Relaxed crystal structures

Ca2YP (I4/mmm), relaxed in r2SCAN:
{"group": "I4/mmm", "cell": {"a": 4.4, "c": 23.366}, "sites": [["Ca", "4c", 0, 0.5, 0], ["Ca", "4e", 0, 0, 0.1224], ["Y", "4e", 0, 0, 0.2914], ["P", "4e", 0, 0, 0.4118]]}

Ca2YP (P4/nmm), relaxed in r2SCAN:
{"group": "P4/nmm", "origin": 2, "cell": {"a": 3.972, "c": 16.928}, "sites": [["Y", "2c", 0.25, 0.25, 0.0787], ["P", "2c", 0.25, 0.25, 0.9132], ["Ca", "2c", 0.25, 0.25, 0.747], ["Ca", "2c", 0.25, 0.25, 0.418]]}

Ca2YP (P3m1), relaxed in r2SCAN:
{"group": "P3m1", "cell": {"a": 4.007, "c": 19.467}, "sites": [["Ca", "1a", 0, 0, 0], ["P", "1c", "2/3", "1/3", 0.08], ["Y", "1b", "1/3", "2/3", 0.1611], ["P", "1a", 0, 0, 0.2499], ["Y", "1c", "2/3", "1/3", 0.3255], ["Ca", "1a", 0, 0, 0.4877], ["Ca", "1b", "1/3", "2/3", 0.6564], ["Ca", "1c", "2/3", "1/3", 0.8237]]}

Ca2YP (Immm), relaxed in r2SCAN:
{"group": "Immm", "cell": {"a": 4.079, "b": 5.459, "c": 12.169}, "sites": [["Y", "2a", 0, 0, 0], ["P", "2d", 0.5, 0, 0.5], ["Ca", "4i", 0, 0, 0.3373]]}

Ca2YP (P4/nmm), relaxed in r2SCAN:
{"group": "P4/nmm", "origin": 2, "cell": {"a": 4.007, "c": 165.529}, "sites": [["Y", "2c", 0.25, 0.25, 0.0086], ["Y", "2c", 0.25, 0.25, 0.0429], ["Y", "2c", 0.25, 0.25, 0.0773], ["Y", "2c", 0.25, 0.25, 0.1116], ["Y", "2c", 0.25, 0.25, 0.1458], ["Y", "2c", 0.25, 0.25, 0.9742], ["Y", "2c", 0.25, 0.25, 0.9399], ["Y", "2c", 0.25, 0.25, 0.9056], ["Y", "2c", 0.25, 0.25, 0.8713], ["Y", "2c", 0.25, 0.25, 0.8375], ["P", "2c", 0.25, 0.25, 0.0258], ["P", "2c", 0.25, 0.25, 0.0601], ["P", "2c", 0.25, 0.25, 0.0945], ["P", "2c", 0.25, 0.25, 0.1289], ["P", "2c", 0.25, 0.25, 0.1636], ["P", "2c", 0.25, 0.25, 0.9914], ["P", "2c", 0.25, 0.25, 0.957], ["P", "2c", 0.25, 0.25, 0.9227], ["P", "2c", 0.25, 0.25, 0.8883], ["P", "2c", 0.25, 0.25, 0.8539], ["Ca", "2c", 0.25, 0.25, 0.1806], ["Ca", "2c", 0.25, 0.25, 0.2138], ["Ca", "2c", 0.25, 0.25, 0.2464], ["Ca", "2c", 0.25, 0.25, 0.2791], ["Ca", "2c", 0.25, 0.25, 0.3118], ["Ca", "2c", 0.25, 0.25, 0.3445], ["Ca", "2c", 0.25, 0.25, 0.3773], ["Ca", "2c", 0.25, 0.25, 0.41], ["Ca", "2c", 0.25, 0.25, 0.4427], ["Ca", "2c", 0.25, 0.25, 0.4755], ["Ca", "2c", 0.25, 0.25, 0.5082], ["Ca", "2c", 0.25, 0.25, 0.5409], ["Ca", "2c", 0.25, 0.25, 0.5736], ["Ca", "2c", 0.25, 0.25, 0.6064], ["Ca", "2c", 0.25, 0.25, 0.6391], ["Ca", "2c", 0.25, 0.25, 0.6718], ["Ca", "2c", 0.25, 0.25, 0.7046], ["Ca", "2c", 0.25, 0.25, 0.7373], ["Ca", "2c", 0.25, 0.25, 0.7699], ["Ca", "2c", 0.25, 0.25, 0.8027]]}

Ca2YP (Pmmn), relaxed in r2SCAN:
{"group": "Pmmn", "origin": 2, "cell": {"a": 4.022, "b": 5.593, "c": 23.899}, "sites": [["Y", "2a", 0.25, 0.25, 0.0426], ["Y", "2a", 0.25, 0.25, 0.88], ["P", "2b", 0.25, 0.75, 0.0424], ["P", "2b", 0.25, 0.75, 0.8725], ["Ca", "2a", 0.25, 0.25, 0.2087], ["Ca", "2a", 0.25, 0.25, 0.7067], ["Ca", "2a", 0.25, 0.25, 0.3761], ["Ca", "2a", 0.25, 0.25, 0.5412]]}

Ca2YP (Pnma), relaxed in r2SCAN:
{"group": "Pnma", "cell": {"a": 7.382, "b": 9.739, "c": 6.535}, "sites": [["Y", "4c", 0.0429, 0.25, 0.8323], ["Ca", "8d", 0.1755, 0.0656, 0.3385], ["P", "4c", 0.8688, 0.25, 0.4491]]}

Ca2YP (Pnma), no spin, relaxed in r2SCAN:
{"group": "Pnma", "cell": {"a": 7.442, "b": 9.582, "c": 6.572}, "sites": [["Y", "4c", 0.0414, 0.25, 0.8349], ["Ca", "8d", 0.1799, 0.0695, 0.3365], ["P", "4c", 0.87, 0.25, 0.4548]]}

Ca2YP (Ibam), relaxed in r2SCAN:
{"group": "Ibam", "cell": {"a": 17.062, "b": 11.265, "c": 5.573}, "sites": [["Y", "8j", 0.0788, 0.119, 0], ["P", "8j", 0.9163, 0.1277, 0], ["Ca", "8j", 0.7516, 0.1267, 0], ["Ca", "8j", 0.9145, 0.3768, 0]]}

Ca2YP (P4mm), relaxed in r2SCAN:
{"group": "P4mm", "cell": {"a": 5.649, "c": 16.703}, "sites": [["Ca", "1a", 0, 0, 0.0787], ["P", "1a", 0, 0, 0.8994], ["Y", "1a", 0, 0, 0.7394], ["Ca", "1a", 0, 0, 0.4206], ["Y", "1b", 0.5, 0.5, 0.0801], ["P", "1b", 0.5, 0.5, 0.914], ["Ca", "1b", 0.5, 0.5, 0.7449], ["Ca", "1b", 0.5, 0.5, 0.4171], ["Y", "2c", 0.5, 0, 0.9186], ["P", "2c", 0.5, 0, 0.0855], ["Ca", "2c", 0.5, 0, 0.2526], ["Ca", "2c", 0.5, 0, 0.5841]]}

Ca2YP (P4/nmm), relaxed in r2SCAN+rVV10:
{"group": "P4/nmm", "origin": 2, "cell": {"a": 3.957, "c": 16.914}, "sites": [["Y", "2c", 0.25, 0.25, 0.0787], ["P", "2c", 0.25, 0.25, 0.9131], ["Ca", "2c", 0.25, 0.25, 0.7474], ["Ca", "2c", 0.25, 0.25, 0.4174]]}

Ca2YP (P4/nmm), relaxed in r2SCAN:
{"group": "P4/nmm", "origin": 2, "cell": {"a": 4.004, "c": 99.487}, "sites": [["Ca", "2c", 0.25, 0.25, 0.0136], ["Ca", "2c", 0.25, 0.25, 0.0681], ["Ca", "2c", 0.25, 0.25, 0.1226], ["Ca", "2c", 0.25, 0.25, 0.1771], ["Ca", "2c", 0.25, 0.25, 0.2315], ["Ca", "2c", 0.25, 0.25, 0.2861], ["Ca", "2c", 0.25, 0.25, 0.6861], ["Ca", "2c", 0.25, 0.25, 0.7414], ["Ca", "2c", 0.25, 0.25, 0.7957], ["Ca", "2c", 0.25, 0.25, 0.8501], ["Ca", "2c", 0.25, 0.25, 0.9046], ["Ca", "2c", 0.25, 0.25, 0.9591], ["Y", "2c", 0.25, 0.25, 0.3439], ["Y", "2c", 0.25, 0.25, 0.4003], ["Y", "2c", 0.25, 0.25, 0.4572], ["Y", "2c", 0.25, 0.25, 0.5143], ["Y", "2c", 0.25, 0.25, 0.5713], ["Y", "2c", 0.25, 0.25, 0.6282], ["P", "2c", 0.25, 0.25, 0.3713], ["P", "2c", 0.25, 0.25, 0.4285], ["P", "2c", 0.25, 0.25, 0.4857], ["P", "2c", 0.25, 0.25, 0.5429], ["P", "2c", 0.25, 0.25, 0.6001], ["P", "2c", 0.25, 0.25, 0.6579]]}
